Relaxed surfaces of VOHF (R3m)

Miller indices refer to the conventional cell with roughly a = 3.2 Å, c = 14.6 Å. A slab's termination, or an adsorbate's site, needn't be the most stable one. Unless it was free, the lattice is the bulk crystal's, which may come from another functional.

A (11-20) slab (8 F, 8 H, 8 O and 8 V atoms), relaxed in r2SCAN+rVV10:
32
Lattice="5.1115 0 0 -1.7621 5.0516 0 0 0 25.9065" pbc="T T F"
O -0.492 4.597 7.237
H 0.391 5.008 7.235
V -0.821 2.683 7.445
F 3.725 0.691 7.477
V -1.731 5.05 8.838
O 0.399 2.037 8.928
H 1.316 2.361 8.944
F 2.921 2.946 8.959
F 3.845 0.415 10.521
O -0.495 4.543 10.476
H 0.421 4.866 10.466
V -0.82 2.495 10.558
V -1.687 5.018 12.117
O 0.409 2.022 12.162
H 1.323 2.348 12.163
F 2.969 2.931 12.167
F 3.851 0.405 13.74
O -0.472 4.547 13.745
H 0.442 4.873 13.744
V -0.806 2.492 13.79
V -1.701 5.021 15.348
O 0.386 2.018 15.431
H 1.302 2.34 15.44
F 2.963 2.941 15.386
F 3.803 0.419 16.948
O -0.481 4.562 16.979
H 0.435 4.886 16.963
V -0.85 2.524 17.068
F 2.844 3.216 18.429
V 0.06 0.157 18.462
O 0.389 2.07 18.669
H 1.271 2.481 18.671

A (01-15) slab (12 F, 12 H, 12 O and 12 V atoms, net moment 0.5 μB), relaxed in r2SCAN+rVV10 with the first 16 atoms held:
48
Lattice="6.2557 0 0 -1.4558 6.7177 0 0 0 25.2992" pbc="T T F"
F 2.038 4.347 11.264
F 5.166 4.347 11.264
O 2.034 1.517 11.369
O 5.162 1.517 11.369
V 0.469 2.89 11.359
V 3.597 2.89 11.359
H 2.037 0.818 12.043
H 5.165 0.818 12.043
F 0.59 6.276 13.256
F 3.718 6.276 13.256
O 0.586 3.446 13.361
O 3.714 3.446 13.361
V -0.978 4.819 13.351
V 2.15 4.819 13.351
H 0.589 2.746 14.035
H 3.717 2.746 14.035
F 1.905 0.409 7.348
F 5.032 0.409 7.348
O 0.459 4.47 7.27
O 3.587 4.471 7.27
V -1.112 5.692 7.474
V 2.016 5.692 7.474
H 0.456 3.57 7.611
H 3.584 3.569 7.61
F 0.383 2.398 9.283
F 3.511 2.398 9.284
V 1.948 0.967 9.364
V 5.076 0.967 9.364
O -1.071 6.317 9.418
O 2.057 6.317 9.418
H -1.071 5.604 10.078
H 2.057 5.604 10.078
V 2.156 0.011 15.335
V 5.299 0.014 15.337
F 0.604 1.471 15.256
F 3.727 1.461 15.251
O -0.857 5.361 15.364
O 2.273 5.373 15.361
H -0.856 4.648 16.028
H 2.276 4.655 16.022
F 2.286 3.365 17.146
V 3.84 2.032 17.24
F 5.382 3.367 17.169
O 2.279 0.624 17.345
V 0.71 2.032 17.326
O 5.394 0.624 17.351
H 0.838 6.651 18.013
H 3.932 6.653 18.022
